Relaxed structures from a DFT study of the ligand transfer F* + SiCl4 → Cl* + SiFCl3, which hands Cl to a top Ti atom (originally bonded to 4 O and 2 F) on fluorinated anatase TiO2(101), with 10.3 F per nm²

They can include metastable forms and reference structures, such as a clean host or a free molecule. Learned potentials proposed many of the starting structures, and made any amorphous part.

A slab (F24O84Ti48), relaxed in r2SCAN+rVV10 with the first 42 atoms held:
156
Lattice="11.3252 0 0 0 10.2475 0 0 0 32.5" pbc="T T F"
F 3.767 3.546 6.002
F 7.538 3.544 6.001
F 11.314 3.545 6
F 1.879 8.669 6.002
F 5.65 8.667 6.001
F 9.429 8.669 6.001
F 3.764 1.224 7.089
F 7.542 1.224 7.09
F 11.317 1.224 7.089
F 1.877 6.347 7.089
F 5.652 6.347 7.089
F 9.429 6.348 7.089
Ti 3.766 3.128 7.697
Ti 7.542 3.128 7.697
Ti 11.317 3.127 7.695
Ti 1.878 8.25 7.697
Ti 5.652 8.25 7.697
Ti 9.428 8.251 7.696
O 1.878 3.411 7.979
O 5.653 3.412 7.982
O 9.428 3.411 7.98
O 3.765 8.535 7.982
O 7.541 8.535 7.98
O 11.316 8.536 7.98
O 3.765 4.921 8.495
O 7.541 4.921 8.493
O 11.316 4.92 8.493
O 1.878 10.044 8.495
O 5.653 10.044 8.493
O 9.428 10.045 8.494
Ti 3.766 0.142 8.724
Ti 7.541 0.141 8.724
Ti 11.317 0.142 8.724
Ti 1.879 5.265 8.725
Ti 5.654 5.265 8.725
Ti 9.43 5.266 8.725
O 3.767 1.957 9.402
O 7.542 1.957 9.403
O 11.316 1.958 9.403
O 1.879 7.081 9.402
O 5.655 7.081 9.403
O 9.43 7.081 9.403
O 1.877 4.925 10.568
O 5.654 4.926 10.568
O 9.429 4.926 10.568
O 3.766 10.05 10.567
O 7.54 10.05 10.567
O 11.315 10.05 10.567
Ti 3.766 1.679 11.264
Ti 7.541 1.678 11.264
Ti 11.316 1.679 11.264
Ti 1.878 6.802 11.265
Ti 5.653 6.802 11.264
Ti 9.427 6.802 11.264
O 1.879 2.027 11.464
O 5.654 2.027 11.464
O 9.429 2.027 11.464
O 3.766 7.151 11.464
O 7.542 7.15 11.464
O 11.317 7.151 11.465
O 3.766 3.504 12.03
O 7.541 3.504 12.03
O 11.316 3.504 12.031
O 1.879 8.628 12.031
O 5.654 8.628 12.031
O 9.429 8.628 12.03
Ti 1.879 3.854 12.223
Ti 5.654 3.855 12.223
Ti 9.429 3.856 12.222
Ti 3.766 8.98 12.222
Ti 7.541 8.979 12.223
Ti 11.316 8.978 12.221
O 3.766 0.591 12.905
O 7.541 0.591 12.906
O 11.317 0.591 12.906
O 1.88 5.715 12.906
O 5.654 5.715 12.906
O 9.429 5.714 12.906
O 1.878 3.559 14.096
O 5.653 3.56 14.096
O 9.428 3.56 14.096
O 3.766 8.684 14.096
O 7.541 8.683 14.096
O 11.316 8.684 14.096
Ti 3.766 0.292 14.773
Ti 7.54 0.294 14.774
Ti 11.315 0.293 14.772
Ti 1.878 5.417 14.774
Ti 5.653 5.417 14.774
Ti 9.428 5.416 14.774
O 1.879 0.647 14.97
O 5.654 0.647 14.97
O 9.429 0.647 14.97
O 3.766 5.771 14.971
O 7.541 5.771 14.971
O 11.317 5.77 14.97
O 3.767 2.121 15.544
O 7.541 2.12 15.544
O 11.316 2.121 15.544
O 1.878 7.245 15.543
O 5.653 7.245 15.544
O 9.429 7.244 15.544
Ti 1.879 2.464 15.749
Ti 9.43 2.465 15.75
Ti 7.542 7.588 15.749
Ti 5.654 2.464 15.751
Ti 3.768 7.588 15.751
Ti 11.317 7.588 15.751
O 1.879 4.353 16.428
O 5.654 4.353 16.429
O 9.429 4.353 16.429
O 3.766 9.477 16.428
O 7.542 9.477 16.428
O 11.317 9.477 16.429
O 1.878 2.2 17.611
O 5.654 2.2 17.612
O 9.43 2.2 17.611
O 3.766 7.323 17.611
O 7.542 7.324 17.612
O 11.317 7.323 17.611
Ti 1.879 4.044 18.26
Ti 5.654 4.047 18.262
Ti 9.429 4.044 18.261
Ti 3.766 9.169 18.261
Ti 7.542 9.168 18.26
Ti 11.317 9.169 18.261
O 3.766 4.383 18.504
O 7.542 4.383 18.505
O 11.316 4.383 18.505
O 1.879 9.507 18.505
O 5.654 9.507 18.505
O 9.428 9.507 18.504
O 3.766 0.758 19.036
O 7.542 0.759 19.037
O 11.317 0.758 19.036
O 1.879 5.882 19.037
O 5.654 5.882 19.035
O 9.429 5.883 19.037
Ti 1.877 1.045 19.328
Ti 5.652 1.046 19.327
Ti 9.427 1.045 19.328
Ti 3.764 6.169 19.328
Ti 7.541 6.169 19.328
Ti 11.315 6.169 19.329
F 1.878 2.949 19.908
F 9.429 2.95 19.908
F 5.654 2.952 19.907
F 3.766 8.074 19.908
F 7.541 8.074 19.908
F 11.316 8.074 19.908
F 1.879 0.625 21.022
F 5.653 0.628 21.022
F 9.43 0.625 21.022
F 3.767 5.748 21.022
F 7.541 5.749 21.022
F 11.317 5.749 21.023

A slab (Cl4F24O84SiTi48), relaxed in r2SCAN+rVV10 with the first 42 atoms held:
161
Lattice="11.3252 0 0 0 10.2475 0 0 0 32.5" pbc="T T F"
F 3.767 3.546 6.002
F 7.538 3.544 6.002
F 11.314 3.545 6
F 1.879 8.669 6.002
F 5.65 8.667 6.001
F 9.429 8.669 6.001
F 3.764 1.224 7.089
F 7.542 1.224 7.09
F 11.317 1.224 7.089
F 1.877 6.347 7.089
F 5.652 6.347 7.089
F 9.429 6.348 7.089
Ti 3.766 3.128 7.697
Ti 7.542 3.128 7.697
Ti 11.317 3.127 7.695
Ti 1.878 8.25 7.697
Ti 5.652 8.25 7.697
Ti 9.428 8.251 7.696
O 1.878 3.411 7.979
O 5.653 3.412 7.982
O 9.428 3.411 7.98
O 3.765 8.535 7.982
O 7.541 8.535 7.98
O 11.316 8.536 7.98
O 3.765 4.921 8.495
O 7.541 4.921 8.493
O 11.316 4.92 8.493
O 1.878 10.044 8.495
O 5.653 10.044 8.493
O 9.428 10.045 8.494
Ti 3.766 0.142 8.724
Ti 7.541 0.141 8.724
Ti 11.317 0.142 8.724
Ti 1.879 5.265 8.725
Ti 5.654 5.265 8.725
Ti 9.43 5.266 8.725
O 3.767 1.957 9.402
O 7.542 1.957 9.403
O 11.316 1.958 9.403
O 1.879 7.081 9.402
O 5.655 7.081 9.403
O 9.43 7.081 9.403
O 1.878 4.926 10.569
O 5.654 4.926 10.568
O 9.428 4.926 10.568
O 7.541 10.05 10.567
O 11.316 10.05 10.568
O 3.766 10.05 10.568
Ti 3.766 1.679 11.264
Ti 7.541 1.679 11.264
Ti 11.316 1.679 11.264
Ti 1.879 6.802 11.265
Ti 5.654 6.803 11.264
Ti 9.428 6.802 11.264
O 1.878 2.028 11.464
O 5.654 2.028 11.464
O 9.429 2.028 11.464
O 3.766 7.152 11.464
O 7.541 7.151 11.464
O 11.317 7.152 11.464
O 3.766 3.505 12.031
O 7.541 3.505 12.032
O 11.316 3.505 12.032
O 1.879 8.629 12.031
O 5.654 8.628 12.031
O 9.428 8.628 12.03
Ti 1.879 3.856 12.223
Ti 5.654 3.856 12.223
Ti 9.429 3.856 12.223
Ti 3.766 8.981 12.222
Ti 7.541 8.98 12.221
Ti 11.316 8.979 12.221
O 3.766 0.592 12.905
O 7.542 0.591 12.905
O 11.317 0.592 12.905
O 1.879 5.715 12.906
O 5.654 5.716 12.906
O 9.429 5.716 12.906
O 1.879 3.56 14.098
O 5.652 3.561 14.097
O 9.429 3.562 14.097
O 3.766 8.686 14.097
O 7.542 8.683 14.096
O 11.315 8.684 14.096
Ti 3.766 0.295 14.774
Ti 7.54 0.295 14.773
Ti 11.317 0.293 14.772
Ti 1.878 5.417 14.775
Ti 5.652 5.418 14.774
Ti 9.428 5.418 14.774
O 1.879 0.65 14.969
O 5.653 0.65 14.968
O 9.429 0.647 14.97
O 3.766 5.772 14.973
O 7.541 5.773 14.97
O 11.317 5.772 14.97
O 3.766 2.122 15.548
O 7.541 2.122 15.542
O 11.317 2.122 15.544
O 1.879 7.246 15.544
O 5.653 7.246 15.545
O 9.429 7.246 15.544
Ti 9.429 2.464 15.75
Ti 7.542 7.59 15.747
Ti 11.317 7.59 15.748
Ti 1.878 2.465 15.751
Ti 5.654 2.466 15.752
Ti 3.767 7.591 15.75
O 1.877 4.354 16.43
O 5.655 4.354 16.43
O 9.429 4.355 16.43
O 3.766 9.48 16.429
O 7.536 9.478 16.426
O 11.322 9.478 16.427
O 1.877 2.201 17.615
O 5.656 2.2 17.615
O 9.429 2.199 17.608
O 3.765 7.327 17.612
O 7.542 7.326 17.612
O 11.316 7.326 17.612
Ti 1.879 4.047 18.263
Ti 5.655 4.048 18.263
Ti 9.429 4.041 18.26
Ti 3.766 9.172 18.262
Ti 7.541 9.171 18.259
Ti 11.317 9.172 18.259
O 3.766 4.385 18.504
O 7.543 4.383 18.509
O 11.315 4.383 18.51
O 1.879 9.511 18.507
O 5.653 9.511 18.506
O 9.429 9.512 18.488
O 3.766 0.761 19.041
O 7.541 0.76 19.039
O 11.316 0.76 19.039
O 1.879 5.885 19.034
O 5.654 5.885 19.029
O 9.429 5.881 19.043
Ti 1.877 1.048 19.329
Ti 5.654 1.049 19.328
Ti 9.428 1.039 19.334
Ti 3.765 6.171 19.325
Ti 7.542 6.173 19.323
Ti 11.314 6.173 19.325
F 9.429 2.938 19.903
F 1.882 2.955 19.911
F 5.649 2.956 19.91
F 3.766 8.077 19.907
F 7.548 8.081 19.905
F 11.31 8.081 19.906
F 1.876 0.636 21.026
F 5.657 0.638 21.026
F 9.429 0.563 21.012
F 0.003 5.767 21.023
F 3.771 5.755 21.02
F 7.525 5.768 21.021
Cl 7.764 2.849 22.678
Cl 11.09 2.851 22.672
Si 9.428 3.467 23.655
Cl 9.427 5.482 23.774
Cl 9.433 2.673 25.512

A slab (Cl4F24O84SiTi48), relaxed in r2SCAN+rVV10 with the first 42 atoms held:
161
Lattice="11.3252 0 0 0 10.2475 0 0 0 32.5" pbc="T T F"
F 3.767 3.546 6.002
F 7.538 3.544 6.002
F 11.314 3.545 6
F 1.879 8.669 6.002
F 5.65 8.667 6.001
F 9.429 8.669 6.001
F 3.764 1.224 7.089
F 7.542 1.224 7.09
F 11.317 1.224 7.089
F 1.877 6.347 7.089
F 5.652 6.347 7.089
F 9.429 6.348 7.089
Ti 3.766 3.128 7.697
Ti 7.542 3.128 7.697
Ti 11.317 3.127 7.695
Ti 1.878 8.25 7.697
Ti 5.652 8.25 7.697
Ti 9.428 8.251 7.696
O 1.878 3.411 7.979
O 5.653 3.412 7.982
O 9.428 3.411 7.98
O 3.765 8.535 7.982
O 7.541 8.535 7.98
O 11.316 8.536 7.98
O 3.765 4.921 8.495
O 7.541 4.921 8.493
O 11.316 4.92 8.493
O 1.878 10.044 8.495
O 5.653 10.044 8.493
O 9.428 10.045 8.494
Ti 3.766 0.142 8.724
Ti 7.541 0.141 8.724
Ti 11.317 0.142 8.724
Ti 1.879 5.265 8.725
Ti 5.654 5.265 8.725
Ti 9.43 5.266 8.725
O 3.767 1.957 9.402
O 7.542 1.957 9.403
O 11.316 1.958 9.403
O 1.879 7.081 9.402
O 5.655 7.081 9.403
O 9.43 7.081 9.403
O 1.877 4.926 10.568
O 5.654 4.926 10.568
O 9.429 4.926 10.568
O 3.766 10.05 10.568
O 7.54 10.05 10.567
O 11.316 10.05 10.568
Ti 3.766 1.678 11.263
Ti 7.541 1.678 11.264
Ti 11.317 1.678 11.263
Ti 1.879 6.802 11.265
Ti 5.654 6.803 11.264
Ti 9.428 6.803 11.264
O 1.879 2.027 11.464
O 5.654 2.027 11.464
O 9.429 2.027 11.464
O 3.766 7.152 11.464
O 7.542 7.151 11.464
O 11.317 7.151 11.465
O 3.766 3.504 12.03
O 7.541 3.505 12.03
O 11.316 3.504 12.031
O 1.879 8.629 12.032
O 5.654 8.628 12.032
O 9.429 8.628 12.031
Ti 1.879 3.855 12.223
Ti 5.654 3.855 12.222
Ti 9.429 3.855 12.222
Ti 3.766 8.98 12.223
Ti 7.541 8.98 12.223
Ti 11.317 8.979 12.222
O 3.766 0.591 12.906
O 7.541 0.592 12.905
O 11.317 0.591 12.907
O 1.88 5.715 12.906
O 5.653 5.715 12.905
O 9.43 5.715 12.905
O 1.879 3.56 14.097
O 5.654 3.56 14.095
O 9.428 3.56 14.095
O 3.764 8.684 14.097
O 7.541 8.685 14.096
O 11.317 8.684 14.098
Ti 3.766 0.293 14.774
Ti 7.541 0.294 14.773
Ti 11.316 0.293 14.773
Ti 1.878 5.418 14.774
Ti 5.652 5.418 14.773
Ti 9.429 5.418 14.773
O 1.879 0.647 14.973
O 5.654 0.648 14.97
O 9.429 0.648 14.97
O 3.765 5.773 14.971
O 7.541 5.77 14.97
O 11.318 5.772 14.97
O 3.766 2.121 15.544
O 7.541 2.122 15.545
O 11.316 2.121 15.544
O 1.878 7.245 15.548
O 5.653 7.245 15.542
O 9.43 7.244 15.543
Ti 5.654 2.466 15.749
Ti 9.43 2.465 15.748
Ti 7.542 7.587 15.749
Ti 1.879 2.464 15.751
Ti 3.767 7.589 15.753
Ti 11.317 7.589 15.752
O 1.879 4.354 16.429
O 5.649 4.354 16.426
O 9.435 4.354 16.426
O 3.769 9.478 16.431
O 7.542 9.478 16.429
O 11.314 9.478 16.431
O 1.878 2.201 17.613
O 5.653 2.202 17.612
O 9.431 2.202 17.612
O 3.768 7.325 17.614
O 7.542 7.321 17.606
O 11.315 7.325 17.615
Ti 1.879 4.046 18.261
Ti 5.653 4.049 18.259
Ti 9.43 4.048 18.259
Ti 3.767 9.17 18.263
Ti 7.541 9.166 18.259
Ti 11.315 9.17 18.263
O 3.765 4.386 18.505
O 7.542 4.388 18.488
O 11.317 4.386 18.506
O 1.879 9.508 18.505
O 5.655 9.505 18.513
O 9.428 9.506 18.511
O 3.767 0.759 19.039
O 7.542 0.758 19.034
O 11.316 0.759 19.039
O 1.879 5.884 19.039
O 5.654 5.883 19.039
O 9.43 5.884 19.041
Ti 1.878 1.046 19.329
Ti 9.426 1.05 19.325
Ti 5.655 1.05 19.325
Ti 3.765 6.17 19.33
Ti 7.541 6.163 19.332
Ti 11.316 6.171 19.331
F 1.879 2.951 19.909
F 5.66 2.96 19.904
F 9.423 2.958 19.904
F 3.762 8.076 19.912
F 7.542 8.061 19.898
F 11.32 8.076 19.913
F 1.879 0.625 21.023
F 5.658 0.655 21.025
F 9.424 0.652 21.025
F 7.541 5.691 21.013
F 3.764 5.751 21.025
F 11.321 5.752 21.026
Cl 5.871 8.013 22.606
Cl 9.21 8.012 22.608
Si 7.54 8.013 23.755
Cl 7.538 6.365 24.922
Cl 7.539 9.675 24.904

A slab (Cl4F24O84SiTi48), relaxed in r2SCAN+rVV10 with the first 42 atoms held:
161
Lattice="11.3252 0 0 0 10.2475 0 0 0 32.5" pbc="T T F"
F 3.767 3.546 6.002
F 7.538 3.544 6.002
F 11.314 3.545 6
F 1.879 8.669 6.002
F 5.65 8.667 6.001
F 9.429 8.669 6.001
F 3.764 1.224 7.089
F 7.542 1.224 7.09
F 11.317 1.224 7.089
F 1.877 6.347 7.089
F 5.652 6.347 7.089
F 9.429 6.348 7.089
Ti 3.766 3.128 7.697
Ti 7.542 3.128 7.697
Ti 11.317 3.127 7.695
Ti 1.878 8.25 7.697
Ti 5.652 8.25 7.697
Ti 9.428 8.251 7.696
O 1.878 3.411 7.979
O 5.653 3.412 7.982
O 9.428 3.411 7.98
O 3.765 8.535 7.982
O 7.541 8.535 7.98
O 11.316 8.536 7.98
O 3.765 4.921 8.495
O 7.541 4.921 8.493
O 11.316 4.92 8.493
O 1.878 10.044 8.495
O 5.653 10.044 8.493
O 9.428 10.045 8.494
Ti 3.766 0.142 8.724
Ti 7.541 0.141 8.724
Ti 11.317 0.142 8.724
Ti 1.879 5.265 8.725
Ti 5.654 5.265 8.725
Ti 9.43 5.266 8.725
O 3.767 1.957 9.402
O 7.542 1.957 9.403
O 11.316 1.958 9.403
O 1.879 7.081 9.402
O 5.655 7.081 9.403
O 9.43 7.081 9.403
O 1.878 4.926 10.568
O 5.654 4.926 10.568
O 9.428 4.926 10.567
O 3.767 10.05 10.567
O 7.541 10.049 10.567
O 11.316 10.049 10.567
Ti 3.767 1.679 11.264
Ti 7.541 1.678 11.264
Ti 11.316 1.679 11.264
Ti 1.879 6.802 11.265
Ti 5.654 6.802 11.265
Ti 9.429 6.802 11.265
O 1.879 2.027 11.464
O 5.654 2.027 11.464
O 9.428 2.027 11.464
O 3.767 7.151 11.464
O 7.541 7.151 11.464
O 11.316 7.151 11.464
O 3.767 3.505 12.031
O 7.541 3.504 12.031
O 11.316 3.504 12.03
O 1.879 8.628 12.03
O 5.654 8.628 12.031
O 9.429 8.628 12.03
Ti 1.879 3.855 12.223
Ti 5.654 3.856 12.223
Ti 9.428 3.855 12.223
Ti 3.767 8.98 12.221
Ti 7.541 8.979 12.222
Ti 11.316 8.98 12.221
O 3.768 0.591 12.905
O 7.54 0.591 12.906
O 11.316 0.591 12.904
O 1.879 5.715 12.905
O 5.654 5.714 12.906
O 9.429 5.715 12.906
O 1.879 3.56 14.095
O 5.654 3.559 14.098
O 9.428 3.56 14.095
O 3.766 8.684 14.096
O 7.542 8.684 14.097
O 11.317 8.684 14.095
Ti 3.766 0.294 14.774
Ti 7.541 0.293 14.774
Ti 11.316 0.295 14.773
Ti 1.879 5.417 14.774
Ti 5.654 5.415 14.775
Ti 9.429 5.416 14.774
O 1.879 0.647 14.968
O 5.654 0.648 14.972
O 9.428 0.647 14.969
O 3.767 5.77 14.972
O 7.542 5.77 14.972
O 11.317 5.773 14.969
O 3.767 2.121 15.546
O 7.541 2.121 15.546
O 11.316 2.121 15.543
O 1.88 7.245 15.545
O 5.654 7.245 15.539
O 9.428 7.245 15.545
Ti 3.767 7.589 15.747
Ti 11.317 7.59 15.747
Ti 1.879 2.464 15.751
Ti 5.654 2.466 15.752
Ti 9.428 2.464 15.751
Ti 7.541 7.588 15.75
O 1.876 4.351 16.426
O 5.655 4.355 16.433
O 9.432 4.352 16.427
O 3.767 9.477 16.429
O 7.54 9.477 16.43
O 11.316 9.48 16.426
O 1.879 2.198 17.61
O 5.654 2.201 17.617
O 9.428 2.198 17.611
O 3.777 7.323 17.61
O 7.534 7.322 17.612
O 11.316 7.328 17.608
Ti 1.878 4.045 18.259
Ti 5.655 4.042 18.266
Ti 9.43 4.046 18.26
Ti 3.766 9.17 18.261
Ti 7.541 9.167 18.261
Ti 11.316 9.171 18.259
O 3.768 4.387 18.498
O 7.54 4.386 18.502
O 11.317 4.375 18.508
O 1.878 9.511 18.5
O 5.654 9.504 18.512
O 9.428 9.509 18.502
O 3.768 0.758 19.04
O 7.54 0.757 19.038
O 11.316 0.76 19.039
O 1.874 5.886 19.01
O 9.434 5.885 19.017
O 5.655 5.877 19.071
Ti 1.879 1.046 19.329
Ti 5.654 1.043 19.334
Ti 9.428 1.046 19.328
Ti 3.763 6.171 19.319
Ti 7.544 6.168 19.332
Ti 11.317 6.17 19.32
F 5.653 2.949 19.915
F 1.887 2.952 19.907
F 9.422 2.951 19.907
F 3.747 8.074 19.904
F 7.552 8.072 19.909
F 11.317 8.076 19.904
F 1.879 0.626 21.022
F 5.658 0.622 21.029
F 9.427 0.626 21.022
F 3.695 5.739 21.01
F 7.613 5.73 21.019
F 11.323 5.754 21.015
Cl 5.674 7.855 22.62
Cl 5.585 4.604 23.314
Si 5.047 6.45 23.942
Cl 3.038 6.555 24.128
Cl 5.91 6.814 25.734

A slab (ClF23O84Ti48), relaxed in r2SCAN+rVV10 with the first 42 atoms held:
156
Lattice="11.3252 0 0 0 10.2475 0 0 0 32.5" pbc="T T F"
F 3.767 3.546 6.002
F 7.538 3.544 6.001
F 11.314 3.545 6
F 1.879 8.669 6.002
F 5.65 8.667 6.001
F 9.429 8.669 6.001
F 3.764 1.224 7.089
F 7.542 1.224 7.09
F 11.317 1.224 7.089
F 1.877 6.347 7.089
F 5.652 6.347 7.089
F 9.429 6.348 7.089
Ti 3.766 3.128 7.697
Ti 7.542 3.128 7.697
Ti 11.317 3.127 7.695
Ti 1.878 8.25 7.697
Ti 5.652 8.25 7.697
Ti 9.428 8.251 7.696
O 1.878 3.411 7.979
O 5.653 3.412 7.982
O 9.428 3.411 7.98
O 3.765 8.535 7.982
O 7.541 8.535 7.98
O 11.316 8.536 7.98
O 3.765 4.921 8.495
O 7.541 4.921 8.493
O 11.316 4.92 8.493
O 1.878 10.044 8.495
O 5.653 10.044 8.493
O 9.428 10.045 8.494
Ti 3.766 0.142 8.724
Ti 7.541 0.141 8.724
Ti 11.317 0.142 8.724
Ti 1.879 5.265 8.725
Ti 5.654 5.265 8.725
Ti 9.43 5.266 8.725
O 3.767 1.957 9.402
O 7.542 1.957 9.403
O 11.316 1.958 9.403
O 1.879 7.081 9.402
O 5.655 7.081 9.403
O 9.43 7.081 9.403
O 1.877 4.925 10.568
O 5.654 4.926 10.568
O 9.429 4.926 10.567
O 3.766 10.05 10.567
O 7.54 10.049 10.567
O 11.316 10.05 10.567
Ti 3.766 1.679 11.264
Ti 7.541 1.677 11.264
Ti 11.316 1.679 11.264
Ti 1.879 6.802 11.265
Ti 5.654 6.803 11.264
Ti 9.427 6.803 11.264
O 1.879 2.027 11.464
O 5.654 2.027 11.464
O 9.429 2.027 11.464
O 3.766 7.151 11.464
O 7.542 7.15 11.464
O 11.317 7.151 11.465
O 3.766 3.504 12.03
O 7.541 3.504 12.03
O 11.316 3.504 12.031
O 1.879 8.629 12.031
O 5.654 8.628 12.031
O 9.429 8.628 12.031
Ti 1.879 3.855 12.223
Ti 5.655 3.855 12.222
Ti 9.429 3.855 12.222
Ti 3.766 8.98 12.222
Ti 7.541 8.979 12.225
Ti 11.317 8.979 12.222
O 3.766 0.591 12.905
O 7.541 0.59 12.906
O 11.317 0.592 12.906
O 1.879 5.715 12.905
O 5.654 5.715 12.906
O 9.429 5.715 12.905
O 1.878 3.56 14.097
O 5.654 3.56 14.095
O 9.428 3.56 14.095
O 3.766 8.684 14.096
O 7.541 8.682 14.097
O 11.316 8.685 14.096
Ti 3.766 0.293 14.773
Ti 7.541 0.292 14.775
Ti 11.315 0.293 14.773
Ti 1.878 5.418 14.774
Ti 5.653 5.418 14.773
Ti 9.428 5.418 14.773
O 1.879 0.648 14.972
O 5.654 0.647 14.97
O 9.429 0.647 14.97
O 3.766 5.772 14.97
O 7.541 5.771 14.971
O 11.317 5.772 14.969
O 3.766 2.121 15.545
O 7.541 2.12 15.543
O 11.316 2.122 15.544
O 1.878 7.246 15.543
O 5.653 7.245 15.546
O 9.429 7.244 15.546
Ti 1.879 2.465 15.75
Ti 5.654 2.465 15.749
Ti 9.429 2.465 15.748
Ti 3.767 7.589 15.751
Ti 7.542 7.586 15.754
Ti 11.317 7.589 15.751
O 1.879 4.356 16.43
O 5.652 4.354 16.427
O 9.431 4.354 16.426
O 3.766 9.477 16.429
O 7.542 9.476 16.43
O 11.316 9.478 16.429
O 1.879 2.203 17.613
O 5.656 2.201 17.611
O 9.428 2.202 17.611
O 3.763 7.325 17.612
O 7.542 7.322 17.615
O 11.32 7.325 17.612
Ti 1.879 4.048 18.262
Ti 5.655 4.049 18.259
Ti 9.429 4.047 18.258
Ti 3.766 9.171 18.261
Ti 7.541 9.165 18.261
Ti 11.317 9.171 18.261
O 3.766 4.388 18.503
O 7.542 4.389 18.499
O 11.316 4.387 18.503
O 1.879 9.509 18.504
O 5.654 9.508 18.505
O 9.428 9.508 18.505
O 3.766 0.76 19.035
O 7.542 0.76 19.037
O 11.316 0.76 19.035
O 1.879 5.881 19.05
O 5.657 5.888 19.029
O 9.427 5.889 19.03
Ti 1.877 1.048 19.327
Ti 5.653 1.048 19.325
Ti 9.425 1.047 19.326
Ti 3.767 6.172 19.328
Ti 7.541 6.162 19.343
Ti 11.312 6.172 19.328
F 1.879 2.953 19.909
F 5.653 2.955 19.905
F 9.43 2.953 19.905
F 3.765 8.076 19.909
F 7.541 8.074 19.908
F 11.317 8.077 19.909
F 1.878 0.629 21.021
F 5.653 0.633 21.021
F 9.43 0.631 21.021
F 3.79 5.75 21.022
F 11.293 5.751 21.023
Cl 7.543 5.586 21.456
